Relaxed structures from a DFT study of Ta on Ge's site in Ge (Fd-3m)

They can include metastable forms and reference structures, such as a clean host or a free molecule. Learned potentials proposed many of the starting structures, and made any amorphous part.

A periodic cell (Ge215Ta, net moment 1 μB), relaxed in HSE06:
216
Lattice="-16.9712 0.0001 0 -0.0001 16.9732 0 0 0 -16.9735" pbc="T T T"
Ge -16.263 0.71 -16.266
Ge -10.601 0.712 -16.264
Ge -4.953 0.71 -16.265
Ge -13.433 3.533 -16.265
Ge -7.785 3.531 -16.264
Ge -2.122 3.533 -16.266
Ge -4.969 6.34 -16.264
Ge -16.263 6.356 -16.264
Ge -10.606 6.365 -16.266
Ge -13.437 9.189 -16.273
Ge -7.778 9.194 -16.266
Ge -10.607 12.022 -16.266
Ge -4.948 12.027 -16.273
Ge -13.417 14.877 -16.264
Ge -7.779 14.851 -16.266
Ge -2.123 14.862 -16.263
Ge -2.165 9.133 -16.221
Ge -16.221 12.084 -16.222
Ge -9.193 4.952 -14.85
Ge -12.023 7.78 -14.853
Ge -6.364 7.778 -14.854
Ge -9.193 10.608 -14.851
Ge -12.022 13.439 -14.853
Ge -6.363 13.436 -14.853
Ge -9.193 16.264 -14.85
Ge -12.018 2.122 -14.85
Ge -6.368 2.121 -14.849
Ge -0.707 2.122 -14.85
Ge -14.848 4.946 -14.849
Ge -3.538 4.943 -14.849
Ge -0.712 7.744 -14.827
Ge -14.839 10.6 -14.839
Ge -3.547 10.617 -14.839
Ge -0.703 13.473 -14.827
Ge -14.847 16.274 -14.849
Ge -3.538 16.271 -14.849
Ge -13.432 0.711 -13.434
Ge -7.78 0.705 -13.436
Ge -2.123 0.711 -13.434
Ge -16.263 3.533 -13.434
Ge -10.606 3.538 -13.436
Ge -4.954 3.533 -13.434
Ge -2.124 6.338 -13.417
Ge -13.436 6.365 -13.437
Ge -7.778 6.366 -13.436
Ge -16.271 9.189 -13.438
Ge -10.607 9.193 -13.438
Ge -4.957 9.193 -13.43
Ge -13.429 12.024 -13.43
Ge -7.779 12.023 -13.438
Ge -2.115 12.028 -13.438
Ge -16.262 14.878 -13.416
Ge -10.608 14.851 -13.436
Ge -4.95 14.852 -13.437
Ge -14.847 2.122 -12.02
Ge -9.193 2.122 -12.023
Ge -3.538 2.121 -12.02
Ge -0.704 4.936 -12.009
Ge -12.021 4.952 -12.023
Ge -6.365 4.951 -12.022
Ge -14.851 7.78 -12.024
Ge -9.193 7.78 -12.023
Ge -3.534 7.778 -12.023
Ge -12.017 10.607 -12.018
Ge -6.369 10.61 -12.018
Ge -0.707 10.608 -12.023
Ge -14.851 13.439 -12.022
Ge -9.192 13.437 -12.023
Ge -3.535 13.437 -12.024
Ge -12.02 16.266 -12.022
Ge -6.365 16.265 -12.023
Ge -0.71 16.28 -12.009
Ge -16.262 0.713 -10.602
Ge -10.607 0.708 -10.608
Ge -4.952 0.705 -10.607
Ge -13.434 3.538 -10.607
Ge -7.779 3.536 -10.608
Ge -2.124 3.531 -10.601
Ge -16.264 6.365 -10.607
Ge -10.607 6.365 -10.608
Ge -4.951 6.366 -10.609
Ge -13.436 9.193 -10.608
Ge -7.781 9.193 -10.606
Ge -2.122 9.194 -10.608
Ge -16.264 12.023 -10.608
Ge -10.605 12.024 -10.606
Ge -4.95 12.023 -10.608
Ge -13.434 14.851 -10.609
Ge -7.779 14.852 -10.608
Ge -2.122 14.852 -10.607
Ge -12.021 2.122 -9.194
Ge -6.365 2.122 -9.194
Ge -0.707 2.122 -9.194
Ge -14.848 4.952 -9.194
Ge -9.193 4.951 -9.194
Ge -3.537 4.952 -9.194
Ge -12.021 7.779 -9.195
Ge -6.365 7.779 -9.193
Ge -0.707 7.78 -9.194
Ge -14.849 10.608 -9.194
Ge -9.193 10.608 -9.194
Ge -3.536 10.608 -9.194
Ge -12.021 13.437 -9.193
Ge -6.365 13.437 -9.194
Ge -0.707 13.437 -9.194
Ge -14.848 16.265 -9.194
Ge -9.193 16.266 -9.194
Ge -3.537 16.265 -9.194
Ge -13.434 0.706 -7.781
Ge -7.779 0.708 -7.78
Ge -2.124 0.713 -7.786
Ge -16.262 3.531 -7.786
Ge -10.607 3.536 -7.78
Ge -4.952 3.538 -7.781
Ge -13.434 6.366 -7.779
Ge -7.779 6.365 -7.78
Ge -2.122 6.365 -7.781
Ge -16.264 9.194 -7.78
Ge -10.605 9.193 -7.782
Ge -4.95 9.193 -7.78
Ge -13.436 12.023 -7.78
Ge -7.781 12.024 -7.782
Ge -2.122 12.022 -7.78
Ge -16.264 14.852 -7.781
Ge -10.607 14.852 -7.78
Ge -4.952 14.851 -7.779
Ge -14.847 2.121 -6.368
Ge -9.193 2.122 -6.365
Ge -3.538 2.122 -6.368
Ge -0.71 4.937 -6.379
Ge -12.02 4.951 -6.366
Ge -6.365 4.952 -6.365
Ge -14.851 7.778 -6.366
Ge -9.192 7.78 -6.365
Ge -3.535 7.78 -6.364
Ge -12.017 10.61 -6.37
Ge -6.369 10.607 -6.37
Ge -0.707 10.608 -6.365
Ge -14.85 13.437 -6.365
Ge -9.193 13.437 -6.365
Ge -3.534 13.439 -6.366
Ge -12.021 16.265 -6.365
Ge -6.365 16.266 -6.366
Ge -0.704 16.28 -6.379
Ge -16.263 0.711 -4.954
Ge -10.606 0.705 -4.952
Ge -4.954 0.711 -4.954
Ge -13.432 3.533 -4.954
Ge -7.78 3.538 -4.952
Ge -2.123 3.533 -4.954
Ge -16.261 6.339 -4.971
Ge -10.608 6.366 -4.952
Ge -4.95 6.365 -4.95
Ge -13.428 9.193 -4.958
Ge -7.779 9.193 -4.95
Ge -2.115 9.188 -4.95
Ge -16.271 12.028 -4.95
Ge -10.607 12.023 -4.95
Ge -4.957 12.024 -4.958
Ge -13.436 14.852 -4.951
Ge -7.778 14.851 -4.952
Ge -2.124 14.878 -4.971
Ge -0.702 7.744 -3.561
Ge -0.712 13.473 -3.561
Ge -12.018 2.121 -3.538
Ge -6.368 2.122 -3.538
Ge -0.707 2.122 -3.538
Ge -14.847 4.943 -3.539
Ge -3.538 4.946 -3.539
Ge -9.193 4.952 -3.537
Ge -12.021 7.778 -3.534
Ge -6.363 7.78 -3.535
Ge -14.838 10.617 -3.549
Ge -9.193 10.608 -3.536
Ge -3.547 10.6 -3.548
Ge -12.022 13.437 -3.535
Ge -6.364 13.439 -3.534
Ge -14.847 16.271 -3.539
Ge -9.193 16.264 -3.537
Ge -3.538 16.274 -3.539
Ge -16.221 9.134 -2.166
Ge -2.165 12.084 -2.166
Ge -13.432 0.71 -2.123
Ge -7.785 0.712 -2.124
Ge -2.122 0.71 -2.122
Ge -16.263 3.533 -2.122
Ge -10.601 3.531 -2.124
Ge -4.953 3.533 -2.123
Ge -13.417 6.34 -2.124
Ge -7.779 6.365 -2.122
Ge -2.123 6.355 -2.124
Ge -10.607 9.194 -2.122
Ge -4.948 9.189 -2.115
Ge -13.437 12.028 -2.116
Ge -7.778 12.022 -2.122
Ge -16.263 14.862 -2.124
Ge -10.606 14.852 -2.122
Ge -4.969 14.877 -2.124
Ge -14.848 2.122 -0.707
Ge -9.193 2.122 -0.707
Ge -3.538 2.122 -0.707
Ge -12.009 4.938 -0.704
Ge -6.377 4.937 -0.71
Ge -0.707 4.946 -0.707
Ge -14.827 7.745 -0.711
Ge -3.558 7.745 -0.703
Ge -9.193 7.78 -0.707
Ge -12.022 10.608 -0.707
Ge -6.363 10.608 -0.707
Ta -0.707 10.609 -0.707
Ge -9.193 13.437 -0.707
Ge -14.827 13.472 -0.704
Ge -3.559 13.472 -0.711
Ge -12.009 16.279 -0.71
Ge -6.377 16.279 -0.704
Ge -0.707 16.271 -0.707

A periodic cell (Ge215Ta, charge -1, net moment 2 μB), relaxed in HSE06:
216
Lattice="-16.9712 0.0001 0 -0.0001 16.9732 0 0 0 -16.9735" pbc="T T T"
Ge -16.262 0.708 -16.267
Ge -4.957 0.708 -16.267
Ge -13.428 3.536 -16.267
Ge -2.123 3.535 -16.267
Ge -16.264 6.365 -16.265
Ge -10.607 6.358 -16.267
Ge -4.93 6.385 -16.27
Ge -13.436 9.194 -16.265
Ge -7.779 9.192 -16.267
Ge -2.115 9.2 -16.265
Ge -16.27 12.017 -16.265
Ge -10.606 12.025 -16.267
Ge -4.95 12.023 -16.265
Ge -13.456 14.832 -16.27
Ge -7.779 14.859 -16.267
Ge -2.121 14.852 -16.265
Ge -10.648 0.666 -16.225
Ge -7.736 3.578 -16.224
Ge -0.707 2.122 -14.852
Ge -14.846 4.947 -14.855
Ge -3.536 4.952 -14.851
Ge -12.017 7.776 -14.856
Ge -6.363 7.78 -14.851
Ge -0.707 7.779 -14.851
Ge -14.85 10.608 -14.851
Ge -9.193 10.609 -14.852
Ge -3.536 10.609 -14.851
Ge -12.022 13.438 -14.851
Ge -6.368 13.441 -14.855
Ge -0.708 13.437 -14.851
Ge -14.849 16.265 -14.851
Ge -3.539 16.27 -14.856
Ge -12.041 2.107 -14.832
Ge -6.343 2.137 -14.831
Ge -9.178 4.972 -14.831
Ge -9.208 16.246 -14.832
Ge -13.456 0.711 -13.417
Ge -7.778 0.708 -13.445
Ge -2.121 0.706 -13.437
Ge -16.264 3.538 -13.437
Ge -10.607 3.536 -13.445
Ge -4.929 3.532 -13.417
Ge -13.434 6.364 -13.439
Ge -7.782 6.386 -13.417
Ge -2.121 6.365 -13.437
Ge -16.263 9.193 -13.437
Ge -10.608 9.194 -13.437
Ge -4.95 9.194 -13.437
Ge -13.435 12.023 -13.438
Ge -7.777 12.023 -13.437
Ge -2.122 12.024 -13.437
Ge -10.603 14.832 -13.417
Ge -16.264 14.852 -13.438
Ge -4.952 14.854 -13.439
Ge -14.863 2.122 -12.009
Ge -9.193 2.122 -12.029
Ge -3.522 2.121 -12.009
Ge -12.018 4.947 -12.027
Ge -6.363 4.952 -12.023
Ge -0.707 4.951 -12.023
Ge -14.848 7.778 -12.025
Ge -9.193 7.793 -12.009
Ge -3.536 7.779 -12.023
Ge -12.022 10.608 -12.023
Ge -6.363 10.609 -12.023
Ge -0.707 10.608 -12.023
Ge -14.849 13.438 -12.023
Ge -9.192 13.424 -12.009
Ge -3.537 13.439 -12.025
Ge -12.022 16.265 -12.023
Ge -6.368 16.27 -12.027
Ge -0.708 16.265 -12.023
Ge -16.27 0.706 -10.602
Ge -10.606 0.708 -10.611
Ge -4.95 0.706 -10.608
Ge -13.436 3.537 -10.608
Ge -7.779 3.535 -10.611
Ge -2.115 3.538 -10.602
Ge -16.263 6.366 -10.609
Ge -10.608 6.365 -10.608
Ge -4.95 6.365 -10.609
Ge -13.436 9.193 -10.609
Ge -7.777 9.2 -10.602
Ge -2.122 9.194 -10.609
Ge -16.264 12.023 -10.609
Ge -10.609 12.016 -10.602
Ge -4.949 12.024 -10.609
Ge -13.435 14.852 -10.609
Ge -7.777 14.852 -10.608
Ge -2.122 14.851 -10.609
Ge -12.021 2.122 -9.194
Ge -6.364 2.122 -9.194
Ge -0.707 2.122 -9.194
Ge -14.85 4.952 -9.195
Ge -9.193 4.95 -9.194
Ge -3.536 4.951 -9.194
Ge -12.022 7.779 -9.195
Ge -6.363 7.779 -9.194
Ge -0.707 7.779 -9.194
Ge -14.849 10.608 -9.194
Ge -9.193 10.608 -9.194
Ge -3.536 10.608 -9.194
Ge -12.022 13.437 -9.194
Ge -6.363 13.437 -9.195
Ge -0.707 13.438 -9.194
Ge -14.85 16.265 -9.194
Ge -9.193 16.266 -9.194
Ge -3.536 16.265 -9.195
Ge -13.436 0.706 -7.78
Ge -7.779 0.708 -7.778
Ge -2.115 0.706 -7.786
Ge -16.271 3.538 -7.786
Ge -10.606 3.535 -7.778
Ge -4.95 3.537 -7.78
Ge -13.435 6.365 -7.78
Ge -7.777 6.365 -7.78
Ge -2.122 6.365 -7.779
Ge -16.264 9.194 -7.779
Ge -10.609 9.2 -7.786
Ge -4.95 9.193 -7.779
Ge -13.436 12.024 -7.779
Ge -7.777 12.016 -7.786
Ge -2.122 12.023 -7.779
Ge -16.263 14.851 -7.779
Ge -10.608 14.852 -7.78
Ge -4.95 14.852 -7.78
Ge -14.863 2.121 -6.379
Ge -9.193 2.122 -6.36
Ge -3.522 2.122 -6.379
Ge -6.368 4.947 -6.362
Ge -12.022 4.952 -6.365
Ge -0.708 4.951 -6.365
Ge -14.849 7.779 -6.365
Ge -9.192 7.793 -6.379
Ge -3.537 7.778 -6.363
Ge -12.022 10.609 -6.365
Ge -6.363 10.608 -6.365
Ge -0.707 10.608 -6.365
Ge -14.848 13.439 -6.364
Ge -9.193 13.423 -6.379
Ge -3.536 13.437 -6.365
Ge -12.018 16.27 -6.362
Ge -6.363 16.265 -6.365
Ge -0.707 16.265 -6.365
Ge -16.264 0.706 -4.951
Ge -4.93 0.711 -4.971
Ge -13.456 3.532 -4.971
Ge -2.121 3.537 -4.951
Ge -16.264 6.365 -4.951
Ge -10.603 6.385 -4.971
Ge -13.435 9.194 -4.951
Ge -7.777 9.194 -4.951
Ge -2.122 9.193 -4.951
Ge -16.263 12.024 -4.951
Ge -10.608 12.023 -4.951
Ge -4.95 12.023 -4.951
Ge -7.782 14.831 -4.971
Ge -2.121 14.852 -4.951
Ge -10.607 0.708 -4.943
Ge -7.779 3.536 -4.943
Ge -4.952 6.363 -4.949
Ge -13.434 14.854 -4.949
Ge -12.042 2.137 -3.557
Ge -6.344 2.107 -3.557
Ge -9.208 4.971 -3.557
Ge -9.178 16.245 -3.557
Ge -0.707 2.122 -3.536
Ge -3.539 4.947 -3.533
Ge -14.849 4.952 -3.537
Ge -12.022 7.779 -3.537
Ge -6.368 7.776 -3.533
Ge -0.708 7.779 -3.537
Ge -14.85 10.609 -3.537
Ge -9.193 10.608 -3.536
Ge -3.536 10.608 -3.537
Ge -12.018 13.441 -3.533
Ge -6.363 13.437 -3.537
Ge -0.707 13.437 -3.537
Ge -14.846 16.27 -3.533
Ge -3.536 16.265 -3.537
Ge -7.736 0.665 -2.164
Ge -10.649 3.578 -2.164
Ge -13.428 0.708 -2.122
Ge -2.123 0.708 -2.121
Ge -16.262 3.535 -2.121
Ge -4.957 3.536 -2.122
Ge -13.456 6.386 -2.118
Ge -7.779 6.357 -2.122
Ge -2.121 6.365 -2.123
Ge -16.271 9.201 -2.123
Ge -10.606 9.192 -2.121
Ge -4.95 9.194 -2.123
Ge -13.436 12.023 -2.123
Ge -7.78 12.025 -2.121
Ge -2.115 12.016 -2.123
Ge -4.929 14.831 -2.118
Ge -16.264 14.852 -2.123
Ge -10.607 14.859 -2.122
Ge -14.844 2.122 -0.707
Ta -9.192 2.123 -0.708
Ge -3.541 2.122 -0.707
Ge -12.042 4.971 -0.722
Ge -6.343 4.971 -0.692
Ge -0.707 4.95 -0.707
Ge -14.863 7.793 -0.707
Ge -9.193 7.774 -0.707
Ge -3.522 7.793 -0.708
Ge -12.021 10.609 -0.707
Ge -6.365 10.608 -0.707
Ge -0.707 10.608 -0.707
Ge -14.863 13.424 -0.708
Ge -9.193 13.443 -0.707
Ge -3.522 13.424 -0.707
Ge -12.042 16.246 -0.693
Ge -6.343 16.246 -0.722
Ge -0.707 16.266 -0.707

A periodic cell (Ge215Ta, net moment 1 μB), relaxed in HSE06:
216
Lattice="-16.9712 0.0001 0 -0.0001 16.9732 0 0 0 -16.9735" pbc="T T T"
Ge -16.264 0.708 -16.266
Ge -4.951 0.702 -16.273
Ge -13.434 3.541 -16.273
Ge -2.122 3.535 -16.266
Ge -16.265 6.365 -16.266
Ge -10.609 6.375 -16.264
Ge -4.93 6.391 -16.264
Ge -13.439 9.197 -16.265
Ge -7.778 9.197 -16.266
Ge -2.115 9.199 -16.264
Ge -16.271 12.018 -16.264
Ge -10.608 12.019 -16.266
Ge -4.947 12.019 -16.265
Ge -13.455 14.825 -16.264
Ge -7.776 14.841 -16.264
Ge -2.12 14.851 -16.266
Ge -10.651 0.646 -16.222
Ge -7.734 3.597 -16.222
Ge -0.707 2.122 -14.851
Ge -14.849 4.95 -14.853
Ge -3.536 4.952 -14.854
Ge -0.707 7.778 -14.851
Ge -0.707 13.439 -14.851
Ge -14.85 16.264 -14.854
Ge -3.537 16.266 -14.853
Ge -12.033 2.13 -14.841
Ge -6.353 2.113 -14.841
Ge -9.188 4.986 -14.828
Ge -12.024 7.784 -14.849
Ge -6.361 7.788 -14.849
Ge -14.853 10.608 -14.85
Ge -9.193 10.608 -14.85
Ge -3.532 10.609 -14.85
Ge -12.024 13.429 -14.849
Ge -6.362 13.432 -14.849
Ge -9.197 16.23 -14.828
Ge -13.442 0.706 -13.43
Ge -7.785 0.702 -13.439
Ge -2.121 0.707 -13.438
Ge -16.264 3.537 -13.438
Ge -10.6 3.541 -13.439
Ge -4.943 3.537 -13.43
Ge -13.435 6.365 -13.437
Ge -7.776 6.391 -13.417
Ge -2.122 6.364 -13.436
Ge -16.265 9.192 -13.436
Ge -10.609 9.197 -13.434
Ge -4.946 9.197 -13.434
Ge -13.439 12.019 -13.434
Ge -7.777 12.02 -13.434
Ge -2.12 12.025 -13.436
Ge -10.61 14.825 -13.417
Ge -16.264 14.853 -13.436
Ge -4.95 14.852 -13.437
Ge -14.854 2.123 -12.019
Ge -9.193 2.122 -12.024
Ge -3.531 2.12 -12.019
Ge -12.02 4.95 -12.024
Ge -6.366 4.952 -12.023
Ge -0.707 4.95 -12.023
Ge -14.85 7.778 -12.023
Ge -9.195 7.793 -12.01
Ge -3.535 7.779 -12.022
Ge -12.024 10.608 -12.02
Ge -6.362 10.609 -12.02
Ge -0.707 10.608 -12.023
Ge -14.851 13.438 -12.022
Ge -9.19 13.423 -12.01
Ge -3.535 13.438 -12.023
Ge -12.019 16.264 -12.023
Ge -6.365 16.267 -12.024
Ge -0.708 16.266 -12.023
Ge -16.266 0.706 -10.607
Ge -10.607 0.708 -10.609
Ge -4.95 0.706 -10.608
Ge -13.435 3.537 -10.608
Ge -7.778 3.536 -10.609
Ge -2.119 3.537 -10.607
Ge -16.264 6.365 -10.608
Ge -10.607 6.365 -10.608
Ge -4.949 6.364 -10.609
Ge -13.437 9.192 -10.607
Ge -7.776 9.199 -10.602
Ge -2.121 9.194 -10.608
Ge -16.264 12.023 -10.608
Ge -10.61 12.017 -10.602
Ge -4.948 12.025 -10.607
Ge -13.437 14.853 -10.609
Ge -7.778 14.851 -10.607
Ge -2.121 14.851 -10.608
Ge -12.022 2.122 -9.194
Ge -6.364 2.122 -9.194
Ge -0.707 2.121 -9.194
Ge -14.85 4.951 -9.195
Ge -9.193 4.95 -9.194
Ge -3.535 4.95 -9.194
Ge -12.023 7.778 -9.194
Ge -6.363 7.778 -9.194
Ge -0.707 7.779 -9.194
Ge -14.85 10.608 -9.194
Ge -9.193 10.608 -9.194
Ge -3.535 10.608 -9.194
Ge -12.023 13.439 -9.194
Ge -6.363 13.439 -9.194
Ge -0.707 13.437 -9.194
Ge -14.85 16.266 -9.194
Ge -9.193 16.266 -9.194
Ge -3.535 16.266 -9.195
Ge -13.435 0.707 -7.78
Ge -7.778 0.708 -7.779
Ge -2.119 0.706 -7.782
Ge -16.266 3.537 -7.782
Ge -10.607 3.536 -7.779
Ge -4.95 3.537 -7.78
Ge -13.437 6.364 -7.779
Ge -7.778 6.365 -7.781
Ge -2.121 6.365 -7.78
Ge -16.264 9.194 -7.78
Ge -10.61 9.199 -7.786
Ge -4.948 9.192 -7.781
Ge -13.437 12.025 -7.781
Ge -7.776 12.017 -7.786
Ge -2.121 12.022 -7.78
Ge -16.264 14.852 -7.78
Ge -10.607 14.851 -7.781
Ge -4.949 14.853 -7.779
Ge -14.854 2.12 -6.369
Ge -9.193 2.122 -6.364
Ge -3.531 2.123 -6.37
Ge -6.365 4.95 -6.364
Ge -12.019 4.952 -6.365
Ge -0.708 4.95 -6.366
Ge -14.851 7.779 -6.366
Ge -9.19 7.793 -6.379
Ge -3.535 7.778 -6.365
Ge -12.024 10.609 -6.369
Ge -6.362 10.608 -6.369
Ge -0.707 10.608 -6.366
Ge -14.85 13.438 -6.365
Ge -9.196 13.423 -6.379
Ge -3.535 13.438 -6.366
Ge -12.02 16.267 -6.364
Ge -6.366 16.264 -6.365
Ge -0.707 16.266 -6.365
Ge -16.264 0.707 -4.95
Ge -4.943 0.706 -4.958
Ge -13.442 3.537 -4.958
Ge -2.121 3.536 -4.95
Ge -16.263 6.364 -4.952
Ge -10.609 6.391 -4.971
Ge -4.95 6.365 -4.951
Ge -13.439 9.197 -4.954
Ge -7.777 9.197 -4.954
Ge -2.12 9.192 -4.952
Ge -16.265 12.025 -4.952
Ge -10.609 12.02 -4.954
Ge -4.946 12.019 -4.954
Ge -7.776 14.825 -4.971
Ge -13.435 14.852 -4.951
Ge -2.122 14.853 -4.952
Ge -10.6 0.702 -4.95
Ge -7.785 3.541 -4.95
Ge -9.197 4.986 -3.56
Ge -9.188 16.23 -3.56
Ge -12.033 2.113 -3.548
Ge -6.353 2.13 -3.548
Ge -0.707 2.121 -3.537
Ge -3.537 4.95 -3.535
Ge -14.85 4.952 -3.534
Ge -12.024 7.788 -3.539
Ge -6.361 7.784 -3.539
Ge -0.707 7.778 -3.538
Ge -14.853 10.609 -3.539
Ge -9.193 10.608 -3.539
Ge -3.532 10.608 -3.539
Ge -12.024 13.432 -3.539
Ge -6.361 13.429 -3.539
Ge -0.707 13.439 -3.538
Ge -14.849 16.267 -3.535
Ge -3.536 16.264 -3.534
Ge -7.735 0.647 -2.166
Ge -10.651 3.597 -2.166
Ge -13.434 0.702 -2.115
Ge -2.122 0.708 -2.122
Ge -16.264 3.536 -2.122
Ge -4.951 3.541 -2.115
Ge -13.455 6.391 -2.124
Ge -7.776 6.375 -2.124
Ge -2.12 6.365 -2.122
Ge -16.271 9.199 -2.124
Ge -10.608 9.197 -2.123
Ge -4.947 9.197 -2.123
Ge -13.439 12.02 -2.123
Ge -7.778 12.019 -2.123
Ge -2.115 12.018 -2.124
Ge -10.609 14.841 -2.124
Ge -4.93 14.825 -2.124
Ge -16.265 14.852 -2.122
Ge -14.849 2.122 -0.707
Ta -9.193 2.122 -0.707
Ge -3.536 2.122 -0.707
Ge -0.707 4.95 -0.707
Ge -12.045 4.986 -0.712
Ge -6.34 4.986 -0.703
Ge -14.863 7.793 -0.704
Ge -9.193 7.784 -0.707
Ge -3.522 7.793 -0.71
Ge -12.023 10.608 -0.707
Ge -6.362 10.608 -0.707
Ge -0.707 10.608 -0.707
Ge -14.863 13.423 -0.71
Ge -9.193 13.432 -0.707
Ge -3.523 13.423 -0.704
Ge -12.045 16.23 -0.703
Ge -6.341 16.231 -0.712
Ge -0.707 16.266 -0.707
